Relaxed surfaces of Ti2Fe3Al (Cmcm)

Miller indices refer to the conventional cell with roughly a = 4.8 Å, b = 8.5 Å, c = 7.9 Å. A slab's termination, or an adsorbate's site, needn't be the most stable one. Unless it was free, the lattice is the bulk crystal's, which may come from another functional.

A (010) slab (6 Al, 18 Fe and 12 Ti atoms, net moment 23.7 μB), relaxed in r2SCAN:
36
Lattice="4.8531 0 0 0 7.9061 0 0 0 26.2068" pbc="T T F"
Al 0 5.93 7.205
Ti 2.427 4.417 7.592
Ti 2.427 7.442 7.592
Fe 1.269 1.977 8.135
Fe 3.584 1.977 8.135
Fe 0 0.006 8.765
Fe 0 3.947 8.765
Fe 1.208 5.93 9.504
Fe 3.645 5.93 9.504
Ti 2.427 0.481 10.298
Al 0 1.977 10.289
Ti 2.427 3.472 10.298
Al 2.427 5.93 11.629
Ti 0 4.43 11.693
Ti 0 7.429 11.693
Fe 1.213 1.977 12.399
Fe 3.64 1.977 12.399
Fe 2.427 0 13.103
Fe 2.427 3.953 13.103
Fe 1.213 5.93 13.808
Fe 3.64 5.93 13.808
Ti 0 0.477 14.514
Ti 0 3.476 14.514
Al 2.427 1.977 14.577
Ti 2.427 4.434 15.909
Al 0 5.93 15.918
Ti 2.427 7.425 15.909
Fe 1.208 1.977 16.703
Fe 3.645 1.977 16.703
Fe 0 3.959 17.442
Fe 0 7.9 17.442
Fe 1.269 5.93 18.072
Fe 3.584 5.93 18.072
Ti 2.427 0.464 18.615
Ti 2.427 3.489 18.615
Al 0 1.977 19.002

A (110) slab (6 Al, 18 Fe and 12 Ti atoms, net moment 24.8 μB), relaxed in r2SCAN:
36
Lattice="4.9204 0 0 0 7.9061 0 0 0 25.9748" pbc="T T F"
Fe 2.621 5.93 7.306
Ti 0.072 4.466 7.538
Ti 0.072 7.393 7.538
Al 1.292 1.977 7.875
Fe 3.789 1.977 8.087
Fe 2.537 3.962 8.699
Fe 2.537 7.897 8.699
Fe 1.319 5.93 9.474
Al 3.789 5.93 9.555
Fe 2.527 1.977 10.136
Ti 0.106 0.481 10.17
Ti 0.106 3.472 10.17
Ti 2.558 4.419 11.581
Fe 0.133 5.93 11.606
Ti 2.558 7.44 11.581
Fe 1.333 1.977 12.268
Al 3.762 1.977 12.252
Fe 0.134 0 12.987
Fe 0.134 3.953 12.987
Al 1.426 5.93 13.723
Fe 3.854 5.93 13.707
Ti 2.63 0.466 14.394
Fe 0.135 1.977 14.369
Ti 2.63 3.487 14.394
Ti 0.162 4.434 15.805
Fe 2.661 5.93 15.839
Ti 0.162 7.425 15.805
Al 1.399 1.977 16.42
Fe 3.869 1.977 16.501
Fe 2.651 0.009 17.276
Fe 2.651 3.944 17.276
Fe 1.399 5.93 17.888
Al 3.896 5.93 18.1
Ti 0.196 0.513 18.437
Ti 0.196 3.44 18.437
Fe 2.566 1.977 18.668

A (001) slab (4 Al, 12 Fe and 8 Ti atoms, net moment 15.6 μB), relaxed in r2SCAN with the first 8 atoms held:
24
Lattice="4.8531 0 0 2.4266 4.2805 0 0 0 29.0091" pbc="T T F"
Ti 4.853 2.87 12.806
Fe 0 0 13.28
Ti 2.427 1.41 13.753
Al 4.853 1.473 15.256
Fe 3.638 3.578 15.256
Fe 6.069 3.578 15.256
Ti 2.427 1.41 16.759
Fe 0 0 17.233
Al 4.853 1.379 7.222
Fe 3.662 3.512 7.509
Fe 6.044 3.512 7.509
Ti 2.427 1.392 8.798
Fe 2.427 4.278 9.329
Ti 4.853 2.829 9.821
Fe 1.214 0.693 11.299
Fe 3.639 0.693 11.299
Al 2.427 2.799 11.3
Ti 4.853 2.876 17.687
Fe 1.209 0.685 19.241
Fe 3.644 0.685 19.241
Al 2.427 2.806 19.185
Ti 4.853 2.771 20.62
Fe 2.427 4.228 21.287
Ti 2.427 1.308 21.475

A (100) slab (10 Al, 30 Fe and 20 Ti atoms, net moment 39 μB), relaxed in r2SCAN:
60
Lattice="7.9061 0 0 0 8.561 0 0 0 26.8373" pbc="T T F"
Fe 5.93 0.342 7.5
Fe 1.977 8.219 7.5
Al 5.93 2.811 8.448
Al 1.977 5.75 8.448
Ti 0.448 1.422 8.697
Ti 3.505 1.422 8.697
Fe 0 4.28 8.693
Fe 3.953 4.28 8.693
Ti 4.401 7.139 8.697
Ti 7.458 7.139 8.697
Fe 1.977 3.573 9.745
Fe 5.93 4.988 9.745
Fe 5.93 0.697 9.774
Fe 1.977 7.864 9.774
Fe 0 0 11.014
Fe 3.953 0 11.014
Al 1.977 1.481 11.027
Ti 4.437 2.875 10.984
Ti 7.422 2.875 10.984
Ti 0.484 5.686 10.984
Ti 3.469 5.686 10.984
Al 5.93 7.08 11.027
Fe 5.93 0.712 12.208
Fe 1.977 3.586 12.208
Fe 5.93 4.975 12.208
Fe 1.977 7.849 12.208
Ti 0.467 1.417 13.419
Ti 3.486 1.417 13.419
Al 5.93 2.812 13.419
Fe 0 4.28 13.419
Fe 3.953 4.28 13.419
Al 1.977 5.749 13.419
Ti 4.42 7.144 13.419
Ti 7.439 7.144 13.419
Fe 5.93 0.712 14.63
Fe 1.977 3.586 14.629
Fe 5.93 4.975 14.629
Fe 1.977 7.849 14.63
Fe 0 0 15.824
Fe 3.953 0 15.824
Al 1.977 1.481 15.81
Al 5.93 7.08 15.81
Ti 4.437 2.875 15.853
Ti 7.422 2.875 15.853
Ti 0.484 5.686 15.853
Ti 3.469 5.686 15.853
Fe 5.93 0.697 17.063
Fe 1.977 3.573 17.092
Fe 5.93 4.988 17.092
Fe 1.977 7.864 17.063
Ti 0.448 1.422 18.141
Ti 3.505 1.422 18.141
Fe 0 4.28 18.144
Fe 3.953 4.28 18.144
Ti 4.401 7.139 18.141
Ti 7.458 7.139 18.141
Al 5.93 2.811 18.389
Al 1.977 5.75 18.389
Fe 5.93 0.342 19.337
Fe 1.977 8.219 19.337
